Relaxed surfaces of TlSrCl3 (Pnma)

Miller indices refer to the conventional cell with roughly a = 7.8 Å, b = 10.9 Å, c = 7.5 Å. A slab's termination, or an adsorbate's site, needn't be the most stable one. Unless it was free, the lattice is the bulk crystal's, which may come from another functional.

A (101) slab (24 Cl, 8 Sr and 8 Tl atoms), relaxed in r2SCAN+rVV10 with the first 19 atoms held:
40
Lattice="10.7511 0 0 0 10.792 0 0 0 24.9753" pbc="T T F"
Tl 8.063 4.699 10.675
Tl 8.063 10.399 11.01
Cl 0.628 6.305 11.219
Cl 4.747 6.305 11.219
Cl 6.004 2.411 11.36
Cl 10.123 2.411 11.36
Tl 2.688 9.109 11.569
Tl 2.688 4.018 11.904
Cl 2.688 1.01 13.071
Cl 6.004 9.496 13.221
Cl 10.123 9.496 13.221
Cl 8.063 5.935 13.499
Sr 0 1.401 13.975
Sr 5.376 1.401 13.975
Sr 0 6.797 13.975
Sr 5.376 6.797 13.975
Cl 2.688 7.659 14.451
Cl 0.628 4.097 14.729
Cl 4.747 4.097 14.729
Cl 2.688 7.221 7.557
Cl 6.099 4.573 7.975
Cl 10.027 4.573 7.975
Cl 8.063 1.068 8.085
Sr 0.084 7.211 8.615
Sr 5.291 7.211 8.615
Sr 5.405 1.921 8.676
Sr 10.722 1.921 8.676
Cl 2.688 2.676 9.024
Cl 8.063 7.734 9.257
Cl 0.449 9.966 9.393
Cl 4.926 9.966 9.393
Cl 8.063 1.864 14.823
Tl 8.063 9.535 16.012
Tl 8.063 4.917 16.384
Cl 0.785 0.6 16.594
Cl 4.59 0.6 16.594
Cl 6.116 7.286 16.647
Cl 10.01 7.286 16.647
Tl 2.688 2.94 16.858
Tl 2.688 9.16 17.092

A (101) slab (24 Cl, 8 Sr and 8 Tl atoms), relaxed in r2SCAN+rVV10:
40
Lattice="10.7511 0 0 0 10.792 0 0 0 26.2838" pbc="T T F"
Cl 0.792 1.515 7.664
Cl 4.583 1.515 7.664
Tl 2.688 3.786 7.92
Tl 2.688 10.177 8.321
Cl 2.688 6.896 9.407
Cl 6.092 4.608 9.824
Cl 10.035 4.608 9.824
Cl 8.063 0.836 10.045
Sr 5.45 1.884 10.32
Sr 10.677 1.884 10.32
Sr 0.088 7.185 10.546
Sr 5.288 7.185 10.546
Cl 2.688 2.718 10.796
Cl 0.667 9.945 10.99
Cl 4.709 9.945 10.99
Cl 8.063 7.715 11.122
Tl 8.063 4.73 12.506
Tl 8.063 10.328 12.807
Cl 6.046 2.319 13.124
Cl 10.081 2.319 13.124
Cl 0.67 6.397 13.16
Cl 4.705 6.397 13.16
Tl 2.688 9.181 13.476
Tl 2.688 3.986 13.778
Cl 2.688 1.001 15.162
Cl 6.042 9.564 15.294
Cl 10.085 9.564 15.294
Cl 8.063 5.999 15.488
Sr 5.463 1.532 15.737
Sr 10.663 1.532 15.737
Sr 0.074 6.833 15.964
Sr 5.301 6.833 15.964
Cl 2.688 7.881 16.239
Cl 0.716 4.108 16.459
Cl 4.659 4.108 16.459
Cl 8.063 1.821 16.877
Tl 8.063 9.331 17.963
Tl 8.063 4.93 18.363
Cl 6.168 7.202 18.62
Cl 9.959 7.202 18.62

A (111) slab (36 Cl, 12 Sr and 12 Tl atoms), relaxed in r2SCAN+rVV10 with the first 25 atoms held:
60
Lattice="10.792 0 0 4.8771 12.0181 0 0 0 30.3727" pbc="T T F"
Sr 3.476 1.208 12.287
Sr 8.872 1.208 12.287
Cl 9.364 7.811 12.505
Cl 0.78 0.309 12.681
Cl 9.734 3.825 13.063
Cl 6.173 5.792 13.735
Tl 6.56 9.497 13.739
Tl 11.651 9.347 14.039
Cl 3.086 3.209 14.297
Cl 9.364 11.496 14.346
Sr 3.476 6.017 14.69
Sr 8.872 6.017 14.69
Cl 8.381 0.538 15.034
Cl 3.867 8.826 15.082
Tl 6.093 2.687 15.341
Tl 11.185 2.538 15.641
Cl 11.572 6.242 15.645
Cl 8.01 8.209 16.317
Cl 6.173 11.725 16.698
Cl 8.381 4.223 16.875
Sr 8.872 10.826 17.092
Sr 14.268 10.826 17.092
Cl 4.487 5.411 17.31
Cl 11.572 9.927 17.486
Cl 4.857 1.425 17.868
Cl 14.09 10.584 8.04
Tl 6.968 0.271 8.854
Cl 11.129 7.904 8.89
Tl 0.958 0.171 9.293
Cl 9.374 1.976 9.624
Cl 7.912 5.586 9.58
Sr 8.501 8.311 9.913
Sr 13.653 8.612 9.979
Cl 2.516 2.78 10.142
Cl 8.782 11.138 10.292
Tl 10.882 4.793 10.366
Cl 5.685 8.648 10.594
Tl 5.347 4.992 10.861
Cl 12.552 10.757 11.453
Cl 6.177 2.224 11.95
Cl 13.267 6.691 12.066
Cl 12.057 3.505 18.627
Tl 12.553 7.005 18.555
Tl 6.692 6.871 18.91
Cl 9.035 0.824 19.094
Cl 4.474 9.066 19.126
Sr 9.324 3.599 19.419
Sr 3.982 3.62 19.62
Cl 8.48 10.104 19.84
Cl 9.854 6.32 20.094
Tl 1.29 0.186 20.221
Tl 6.195 0.301 20.471
Cl 6.725 3.72 20.456
Cl 3.302 5.991 21.071
Cl 3.66 1.559 21.515
Sr 9.291 8.395 21.84
Sr 4.022 8.654 21.895
Cl 11.957 9.239 22.055
Cl 6.672 7.565 22.283
Cl 4.912 11.168 22.602

A (112) slab (48 Cl, 16 Sr and 16 Tl atoms), relaxed in r2SCAN+rVV10 with the first 32 atoms held:
80
Lattice="13.3948 0 0 -3.8637 14.7352 0 0 0 28.1912" pbc="T T F"
Cl 6.313 3.373 12.196
Tl 4.143 6.4 12.188
Cl 9.464 10.683 12.229
Cl 13.359 0.067 12.413
Cl 2.347 3.726 12.369
Sr 0 5.358 12.517
Sr -1.932 12.726 12.517
Cl 0.035 10.649 12.621
Cl 11.047 6.99 12.664
Cl 3.931 0.033 12.805
Tl 9.252 4.316 12.846
Cl 7.081 7.343 12.838
Cl 9.62 1.234 13.406
Tl 6.526 10.754 13.372
Cl 3.373 12.63 14.015
Sr 4.315 2.567 14.096
Sr 2.383 9.935 14.096
Cl 1.392 7.24 14.177
Cl -0.99 3.9 14.785
Tl -1.76 9.116 14.819
Tl 12.772 0.819 15.345
Cl 4.699 5.101 15.386
Cl -2.316 12.526 15.354
Cl 7.113 12.88 15.527
Cl 4.73 9.221 15.57
Sr 6.697 7.144 15.674
Sr 4.766 14.512 15.674
Cl 6.282 1.408 15.822
Cl 8.665 5.067 15.778
Cl 2.316 1.762 15.995
Cl 8.696 9.187 15.962
Tl 0.622 13.469 16.004
Cl 2.954 11.772 7.193
Sr 1.152 13.544 8.438
Tl 11.824 5.829 8.607
Cl 12.719 0.204 8.697
Cl 4.801 1.568 8.732
Cl 11.076 8.782 9.048
Tl 8.987 11.965 9.242
Cl 7.003 9.523 9.26
Sr 6.615 3.744 9.425
Cl 4.89 5.877 9.401
Sr 4.569 10.983 9.446
Cl 8.528 1.55 9.507
Cl -1.332 12.909 9.632
Cl 8.922 5.474 9.714
Tl 0.438 9.623 9.798
Tl 1.674 1.54 10.205
Cl 0.803 6.753 10.179
Cl 2.381 12.448 10.61
Cl 12.088 3.515 10.743
Sr 10.987 0.851 10.821
Cl 6.256 12.828 10.814
Sr 8.979 8.125 10.858
Cl 3.777 9.394 11.636
Tl 6.995 0.26 11.973
Cl 0.947 10.464 16.523
Tl 1.705 5.375 16.63
Sr 11.079 4.272 17.34
Cl 10.061 1.556 17.371
Cl -1.379 7.033 17.392
Sr 9.142 11.714 17.363
Tl 6.791 3.897 18.057
Cl 3.704 13.303 18.119
Cl 6.187 6.997 18.454
Cl 9.169 14.391 18.505
Tl 4.383 9.581 18.613
Cl -0.869 13.345 18.633
Sr 1.961 1.312 18.738
Cl 0.112 3.455 18.715
Cl 2.265 7.364 18.754
Sr 0.084 9.113 18.836
Tl 9.098 7.695 18.963
Cl -2.496 10.248 19.112
Cl 6.996 11.344 19.171
Cl 9.296 4.711 19.491
Tl 6.454 14.16 19.66
Sr 1.566 13.588 19.879
Cl 4.531 1.537 20.044
Cl 1.561 10.892 20.571

A (001) slab (24 Cl, 8 Sr and 8 Tl atoms), relaxed in r2SCAN+rVV10:
40
Lattice="7.9896 0 0 0 10.7511 0 0 0 28.7955" pbc="T T F"
Cl 6.626 0.319 7.873
Cl 6.626 5.057 7.873
Cl 4.175 8.063 8.099
Tl 0.285 2.688 8.587
Tl 7.293 8.063 8.983
Sr 4.13 5.41 9.063
Sr 4.13 10.717 9.063
Cl 3.567 2.688 9.673
Cl 1.575 6.04 10.232
Cl 1.575 10.087 10.232
Cl 5.486 6.036 11.435
Cl 5.486 10.091 11.435
Cl 7.631 2.688 11.544
Tl 3.287 8.063 12.374
Sr 0.051 0.016 12.557
Sr 0.051 5.359 12.557
Tl 4.631 2.688 12.732
Cl 0.293 8.063 13.491
Cl 2.485 0.716 13.913
Cl 2.485 4.66 13.913
Cl 6.479 0.716 14.882
Cl 6.479 4.66 14.882
Cl 4.288 8.063 15.305
Tl 0.636 2.688 16.064
Sr 4.046 0.016 16.239
Sr 4.046 5.359 16.239
Tl 7.282 8.063 16.421
Cl 3.636 2.688 17.251
Cl 1.491 6.036 17.361
Cl 1.491 10.091 17.361
Cl 5.57 6.04 18.564
Cl 5.57 10.087 18.564
Cl 7.562 2.688 19.122
Sr 0.135 5.41 19.733
Sr 0.135 10.717 19.733
Tl 3.298 8.063 19.812
Tl 4.279 2.688 20.208
Cl 0.18 8.063 20.697
Cl 2.631 0.319 20.922
Cl 2.631 5.057 20.922
